Relaxed structures from a DFT study of Al(Me-amd)(CH3) adsorbed on Ru(10-15)

They can include metastable forms and reference structures, such as a clean host or a free molecule. Learned potentials proposed many of the starting structures, and made any amorphous part.

A slab (AlC5H12N2Ru80), relaxed in rev-vdW-DF2 with the first 40 atoms held:
100
Lattice="12.5651 0 0 -1.1695 10.7792 0 0 0 25" pbc="T T F"
Ru 6.883 0.747 6
Ru 6.591 3.442 6
Ru 6.299 6.136 6
Ru 6.006 8.831 6
Ru 0.308 0.034 6.134
Ru 0.016 2.728 6.134
Ru -0.276 5.423 6.134
Ru -0.569 8.118 6.134
Ru 4.544 1.856 6.803
Ru 4.252 4.551 6.803
Ru 3.96 7.246 6.803
Ru 3.667 9.941 6.803
Ru 10.535 1.143 6.937
Ru 10.242 3.838 6.937
Ru 9.95 6.533 6.937
Ru 9.657 9.227 6.937
Ru 2.498 0.271 7.607
Ru 2.205 2.966 7.607
Ru 1.913 5.661 7.607
Ru 1.621 8.355 7.607
Ru 8.196 2.252 7.741
Ru 7.903 4.947 7.741
Ru 7.611 7.642 7.741
Ru 7.318 10.337 7.741
Ru 0.159 1.381 8.411
Ru -0.134 4.075 8.411
Ru -0.426 6.77 8.411
Ru -0.718 9.465 8.411
Ru 6.149 0.667 8.544
Ru 5.857 3.362 8.544
Ru 5.564 6.057 8.544
Ru 5.272 8.752 8.544
Ru 10.385 2.49 9.214
Ru 10.092 5.185 9.214
Ru 9.8 7.88 9.214
Ru 9.508 10.574 9.214
Ru 3.81 1.777 9.348
Ru 3.518 4.471 9.348
Ru 3.225 7.166 9.348
Ru 2.933 9.861 9.348
Ru 8.339 0.91 10.008
Ru 8.054 3.601 10.007
Ru 7.755 6.289 10.007
Ru 7.468 8.99 10.021
Ru 1.764 0.189 10.117
Ru 1.476 2.885 10.111
Ru 1.184 5.582 10.112
Ru 0.886 8.276 10.118
Ru 6.004 2.018 10.799
Ru 5.714 4.709 10.8
Ru 5.417 7.401 10.79
Ru 5.122 10.103 10.791
Ru 11.973 1.295 10.938
Ru 11.386 6.692 10.939
Ru 11.09 9.383 10.945
Ru 11.671 3.993 10.951
Ru 3.924 0.426 11.649
Ru 3.635 3.122 11.645
Ru 3.339 5.813 11.646
Ru 3.045 8.512 11.645
Ru 9.626 2.409 11.736
Ru 9.334 5.101 11.737
Ru 9.048 7.766 11.741
Ru 8.749 10.524 11.74
Ru 1.605 1.555 12.312
Ru 1.281 4.228 12.321
Ru 1.022 6.908 12.312
Ru 0.716 9.62 12.313
Ru 7.546 0.821 12.477
Ru 7.259 3.516 12.474
Ru 6.961 6.21 12.478
Ru 6.645 8.902 12.501
Ru 11.897 2.668 13.091
Ru 11.607 5.335 13.091
Ru 11.306 8.057 13.141
Ru 11.017 10.725 13.141
Ru 5.316 1.944 13.234
Ru 5.024 4.634 13.234
Ru 4.728 7.325 13.229
Ru 4.433 10.03 13.229
Al 8.922 9.147 13.953
N 11.585 8.274 15.162
N 11.338 10.574 15.162
H 11.88 1.792 15.325
H 11.395 6.19 15.325
C -0.911 9.445 15.813
C -0.109 1.046 15.912
C 11.798 7.04 15.913
H 7.292 8.982 15.937
C 8.384 9.086 15.859
H 0.896 1.468 16.084
H 0.304 6.841 16.087
H 8.844 8.226 16.373
H 8.675 10.011 16.384
H 11.929 0.936 16.875
H 11.259 7.036 16.875
C -0.496 9.489 17.261
H 0.195 8.673 17.498
H 0.009 10.433 17.497
H 11.196 9.398 17.928

A slab (AlC5H12N2Ru80), relaxed in rev-vdW-DF2 with the first 40 atoms held:
100
Lattice="12.5651 0 0 -1.1695 10.7792 0 0 0 25" pbc="T T F"
Ru 6.883 0.747 6
Ru 6.591 3.442 6
Ru 6.299 6.136 6
Ru 6.006 8.831 6
Ru 0.308 0.034 6.134
Ru 0.016 2.728 6.134
Ru -0.276 5.423 6.134
Ru -0.569 8.118 6.134
Ru 4.544 1.856 6.803
Ru 4.252 4.551 6.803
Ru 3.96 7.246 6.803
Ru 3.667 9.941 6.803
Ru 10.535 1.143 6.937
Ru 10.242 3.838 6.937
Ru 9.95 6.533 6.937
Ru 9.657 9.227 6.937
Ru 2.498 0.271 7.607
Ru 2.205 2.966 7.607
Ru 1.913 5.661 7.607
Ru 1.621 8.355 7.607
Ru 8.196 2.252 7.741
Ru 7.903 4.947 7.741
Ru 7.611 7.642 7.741
Ru 7.318 10.337 7.741
Ru 0.159 1.381 8.411
Ru -0.134 4.075 8.411
Ru -0.426 6.77 8.411
Ru -0.718 9.465 8.411
Ru 6.149 0.667 8.544
Ru 5.857 3.362 8.544
Ru 5.564 6.057 8.544
Ru 5.272 8.752 8.544
Ru 10.385 2.49 9.214
Ru 10.092 5.185 9.214
Ru 9.8 7.88 9.214
Ru 9.508 10.574 9.214
Ru 3.81 1.777 9.348
Ru 3.518 4.471 9.348
Ru 3.225 7.166 9.348
Ru 2.933 9.861 9.348
Ru 8.337 0.912 10.006
Ru 8.054 3.598 10.008
Ru 7.752 6.282 9.999
Ru 7.462 8.99 10.017
Ru 1.765 0.19 10.12
Ru 1.465 2.888 10.122
Ru 1.184 5.571 10.11
Ru 0.887 8.281 10.117
Ru 6.004 2.018 10.804
Ru 5.712 4.706 10.8
Ru 5.419 7.407 10.796
Ru 5.129 10.101 10.794
Ru 11.4 6.697 10.938
Ru 11.098 9.396 10.94
Ru 11.972 1.28 10.96
Ru 11.673 3.998 10.957
Ru 3.627 3.122 11.648
Ru 3.052 8.516 11.641
Ru 3.926 0.425 11.652
Ru 9.628 2.412 11.729
Ru 9.331 5.1 11.733
Ru 3.343 5.81 11.653
Ru 9.065 7.761 11.681
Ru 8.749 10.516 11.717
Ru 1.579 1.538 12.336
Ru 1.26 4.236 12.341
Ru 1.064 6.914 12.3
Ru 0.684 9.618 12.347
Ru 7.545 0.822 12.482
Ru 7.264 3.52 12.478
Ru 6.959 6.203 12.474
Ru 6.688 8.912 12.527
Ru 11.877 2.66 13.106
Ru 11.549 5.411 13.132
Ru 11.37 8.001 13.12
Ru 5.313 1.946 13.233
Ru 5.028 4.636 13.235
Ru 4.739 7.327 13.23
Ru 4.447 10.027 13.232
Ru 11.003 10.739 13.174
Al 9.123 9.056 13.876
N 11.14 6.856 14.865
C 11.156 0.088 15.103
H 10.907 1.168 15.105
H 0.652 6.775 15.244
N 9.01 7.737 15.35
C 9.915 6.799 15.526
H 9.055 10.425 15.533
H 7.168 6.734 15.759
C -0.281 6.8 15.818
H 7.114 8.501 15.831
H 10.789 10.652 15.827
H 8.705 5.138 16.078
C 7.734 7.627 16.073
H 10.439 4.885 16.363
C 9.634 5.624 16.419
H -0.319 5.907 16.462
H -0.281 7.703 16.454
H 7.9 7.591 17.161
H 9.482 5.925 17.467

A slab (AlC5H12N2Ru80), relaxed in rev-vdW-DF2 with the first 40 atoms held:
100
Lattice="12.5651 0 0 -1.1695 10.7792 0 0 0 25" pbc="T T F"
Ru 6.883 0.747 6
Ru 6.591 3.442 6
Ru 6.299 6.136 6
Ru 6.006 8.831 6
Ru 0.308 0.034 6.134
Ru 0.016 2.728 6.134
Ru -0.276 5.423 6.134
Ru -0.569 8.118 6.134
Ru 4.544 1.856 6.803
Ru 4.252 4.551 6.803
Ru 3.96 7.246 6.803
Ru 3.667 9.941 6.803
Ru 10.535 1.143 6.937
Ru 10.242 3.838 6.937
Ru 9.95 6.533 6.937
Ru 9.657 9.227 6.937
Ru 2.498 0.271 7.607
Ru 2.205 2.966 7.607
Ru 1.913 5.661 7.607
Ru 1.621 8.355 7.607
Ru 8.196 2.252 7.741
Ru 7.903 4.947 7.741
Ru 7.611 7.642 7.741
Ru 7.318 10.337 7.741
Ru 0.159 1.381 8.411
Ru -0.134 4.075 8.411
Ru -0.426 6.77 8.411
Ru -0.718 9.465 8.411
Ru 6.149 0.667 8.544
Ru 5.857 3.362 8.544
Ru 5.564 6.057 8.544
Ru 5.272 8.752 8.544
Ru 10.385 2.49 9.214
Ru 10.092 5.185 9.214
Ru 9.8 7.88 9.214
Ru 9.508 10.574 9.214
Ru 3.81 1.777 9.348
Ru 3.518 4.471 9.348
Ru 3.225 7.166 9.348
Ru 2.933 9.861 9.348
Ru 8.346 0.905 10.008
Ru 8.053 3.597 10.023
Ru 7.757 6.299 10.008
Ru 7.47 8.992 10.009
Ru 1.768 0.192 10.112
Ru 1.475 2.884 10.111
Ru 1.18 5.58 10.11
Ru 0.892 8.27 10.121
Ru 6.001 2.009 10.789
Ru 5.707 4.715 10.791
Ru 5.42 7.406 10.797
Ru 5.128 10.099 10.801
Ru 11.689 4.009 10.949
Ru 11.383 6.685 10.933
Ru 11.09 9.381 10.935
Ru 11.968 1.306 10.953
Ru 3.931 0.421 11.644
Ru 3.638 3.116 11.635
Ru 3.342 5.821 11.648
Ru 3.047 8.512 11.644
Ru 9.637 2.408 11.749
Ru 9.334 5.113 11.725
Ru 9.042 7.801 11.731
Ru 8.752 10.491 11.742
Ru 1.581 1.533 12.331
Ru 1.326 4.218 12.318
Ru 0.992 6.907 12.332
Ru 0.696 9.618 12.323
Ru 7.552 0.815 12.476
Ru 7.244 3.526 12.5
Ru 6.964 6.212 12.475
Ru 6.675 8.906 12.475
Ru 11.97 2.663 13.121
Ru 11.306 8.058 13.082
Ru 11.016 10.708 13.087
Ru 5.313 1.935 13.224
Ru 5.018 4.641 13.224
Ru 11.597 5.347 13.173
Ru 4.734 7.335 13.231
Ru 4.442 10.023 13.234
Al 9.325 3.539 14.248
N 10.43 5.11 14.866
N 11.155 2.936 14.969
H 9.254 6.811 15.126
C 11.546 4.305 15.169
H 10.963 0.988 15.692
H 7.164 3.618 15.733
C 10.039 6.265 15.67
H 7.946 2.025 15.83
C 8.138 3.11 15.795
H 10.884 6.951 15.856
C 11.386 1.948 16.026
H 0.914 4.063 16.059
H 0.294 5.724 16.111
H -0.107 1.803 16.232
C 0.008 4.668 16.199
H 9.634 5.929 16.642
H 8.627 3.411 16.739
H 10.874 2.248 16.957
H -0.374 4.492 17.222

A slab (AlC5H12N2Ru80), relaxed in rev-vdW-DF2 with the first 40 atoms held:
100
Lattice="12.5651 0 0 -1.1695 10.7792 0 0 0 25" pbc="T T F"
Ru 6.883 0.747 6
Ru 6.591 3.442 6
Ru 6.299 6.136 6
Ru 6.006 8.831 6
Ru 0.308 0.034 6.134
Ru 0.016 2.728 6.134
Ru -0.276 5.423 6.134
Ru -0.569 8.118 6.134
Ru 4.544 1.856 6.803
Ru 4.252 4.551 6.803
Ru 3.96 7.246 6.803
Ru 3.667 9.941 6.803
Ru 10.535 1.143 6.937
Ru 10.242 3.838 6.937
Ru 9.95 6.533 6.937
Ru 9.657 9.227 6.937
Ru 2.498 0.271 7.607
Ru 2.205 2.966 7.607
Ru 1.913 5.661 7.607
Ru 1.621 8.355 7.607
Ru 8.196 2.252 7.741
Ru 7.903 4.947 7.741
Ru 7.611 7.642 7.741
Ru 7.318 10.337 7.741
Ru 0.159 1.381 8.411
Ru -0.134 4.075 8.411
Ru -0.426 6.77 8.411
Ru -0.718 9.465 8.411
Ru 6.149 0.667 8.544
Ru 5.857 3.362 8.544
Ru 5.564 6.057 8.544
Ru 5.272 8.752 8.544
Ru 10.385 2.49 9.214
Ru 10.092 5.185 9.214
Ru 9.8 7.88 9.214
Ru 9.508 10.574 9.214
Ru 3.81 1.777 9.348
Ru 3.518 4.471 9.348
Ru 3.225 7.166 9.348
Ru 2.933 9.861 9.348
Ru 8.337 0.892 9.999
Ru 8.047 3.6 10.017
Ru 7.752 6.302 10.006
Ru 7.469 8.988 10.008
Ru 1.768 0.182 10.11
Ru 1.472 2.892 10.117
Ru 1.18 5.58 10.12
Ru 0.88 8.278 10.122
Ru 6.004 2.018 10.796
Ru 5.713 4.711 10.795
Ru 5.419 7.408 10.804
Ru 5.128 10.095 10.8
Ru 11.985 1.307 10.938
Ru 11.683 4.006 10.94
Ru 11.388 6.67 10.959
Ru 11.088 9.388 10.958
Ru 3.637 3.127 11.641
Ru 3.042 8.512 11.648
Ru 3.928 0.421 11.653
Ru 9.649 2.372 11.681
Ru 9.334 5.127 11.717
Ru 3.341 5.814 11.652
Ru 9.043 7.802 11.728
Ru 8.747 10.489 11.733
Ru 1.648 1.525 12.3
Ru 1.268 4.228 12.347
Ru 0.995 6.928 12.336
Ru 0.676 9.626 12.341
Ru 7.544 0.814 12.474
Ru 7.272 3.522 12.527
Ru 6.96 6.212 12.482
Ru 6.679 8.909 12.478
Ru 12.134 0.022 13.132
Ru 11.954 2.611 13.121
Ru 11.293 8.049 13.106
Ru 5.323 1.937 13.23
Ru 5.032 4.637 13.232
Ru 11.59 5.35 13.174
Ru 4.728 7.335 13.233
Ru 4.444 10.026 13.235
Al 9.707 3.671 13.874
N 11.722 1.47 14.868
C 10.58 5.484 15.103
H 10.336 6.565 15.113
H 1.233 1.381 15.244
N 9.594 2.358 15.35
C 10.497 1.418 15.53
H 9.648 5.043 15.532
C 0.301 1.41 15.82
H 7.746 1.366 15.755
H 7.703 3.132 15.835
H 11.384 5.261 15.823
C 8.318 2.253 16.073
H 8.109 10.548 16.104
C 10.216 0.249 16.43
H 9.845 10.282 16.368
H 0.26 0.517 16.464
H 0.306 2.312 16.456
H 8.482 2.211 17.162
H 10.08 0.555 17.48

A slab (AlC5H12N2Ru80), relaxed in rev-vdW-DF2 with the first 40 atoms held:
100
Lattice="12.5651 0 0 -1.1695 10.7792 0 0 0 25" pbc="T T F"
Ru 6.883 0.747 6
Ru 6.591 3.442 6
Ru 6.299 6.136 6
Ru 6.006 8.831 6
Ru 0.308 0.034 6.134
Ru 0.016 2.728 6.134
Ru -0.276 5.423 6.134
Ru -0.569 8.118 6.134
Ru 4.544 1.856 6.803
Ru 4.252 4.551 6.803
Ru 3.96 7.246 6.803
Ru 3.667 9.941 6.803
Ru 10.535 1.143 6.937
Ru 10.242 3.838 6.937
Ru 9.95 6.533 6.937
Ru 9.657 9.227 6.937
Ru 2.498 0.271 7.607
Ru 2.205 2.966 7.607
Ru 1.913 5.661 7.607
Ru 1.621 8.355 7.607
Ru 8.196 2.252 7.741
Ru 7.903 4.947 7.741
Ru 7.611 7.642 7.741
Ru 7.318 10.337 7.741
Ru 0.159 1.381 8.411
Ru -0.134 4.075 8.411
Ru -0.426 6.77 8.411
Ru -0.718 9.465 8.411
Ru 6.149 0.667 8.544
Ru 5.857 3.362 8.544
Ru 5.564 6.057 8.544
Ru 5.272 8.752 8.544
Ru 10.385 2.49 9.214
Ru 10.092 5.185 9.214
Ru 9.8 7.88 9.214
Ru 9.508 10.574 9.214
Ru 3.81 1.777 9.348
Ru 3.518 4.471 9.348
Ru 3.225 7.166 9.348
Ru 2.933 9.861 9.348
Ru 8.329 0.91 9.999
Ru 8.052 3.601 10.004
Ru 7.75 6.285 10.012
Ru 7.461 8.991 10.027
Ru 1.762 0.186 10.123
Ru 1.474 2.889 10.112
Ru 1.179 5.572 10.11
Ru 0.886 8.278 10.12
Ru 6.002 2.013 10.8
Ru 5.711 4.713 10.806
Ru 5.423 7.405 10.814
Ru 5.127 10.101 10.808
Ru 11.967 1.29 10.944
Ru 11.679 3.984 10.935
Ru 11.085 9.39 10.94
Ru 11.4 6.705 10.956
Ru 3.915 0.418 11.645
Ru 3.629 3.125 11.647
Ru 3.341 5.811 11.631
Ru 3.049 8.51 11.645
Ru 9.62 2.41 11.74
Ru 9.346 5.098 11.709
Ru 9.073 7.746 11.678
Ru 8.751 10.549 11.7
Ru 1.588 1.544 12.323
Ru 1.27 4.219 12.329
Ru 1.052 6.92 12.311
Ru 0.677 9.592 12.352
Ru 7.534 0.844 12.475
Ru 7.252 3.494 12.465
Ru 6.987 6.226 12.546
Ru 6.649 8.901 12.576
Ru 11.886 2.646 13.091
Ru 11.607 5.362 13.114
Ru 11.04 10.755 13.12
Ru 5.294 1.944 13.225
Ru 4.978 4.611 13.228
Ru 4.651 7.321 13.245
Ru 11.327 7.959 13.185
Ru 4.387 10.042 13.237
Al 9.123 9.17 13.767
H 8.327 4.515 14.581
N 7.505 6.44 14.621
N 7.447 8.783 14.741
H 8.379 0.075 15.008
C 11.328 6.727 14.967
H 11.725 5.643 15.055
C 7.817 5.175 15.302
C 7.419 7.528 15.351
H 10.354 6.704 15.477
H 6.899 4.662 15.637
H -0.498 7.272 15.577
C 7.022 9.931 15.575
H 5.937 9.886 15.782
H 8.498 5.317 16.155
H 7.577 9.991 16.524
C 7.313 7.481 16.853
H 7.17 6.464 17.223
H 6.45 8.08 17.177
H 8.206 7.912 17.335
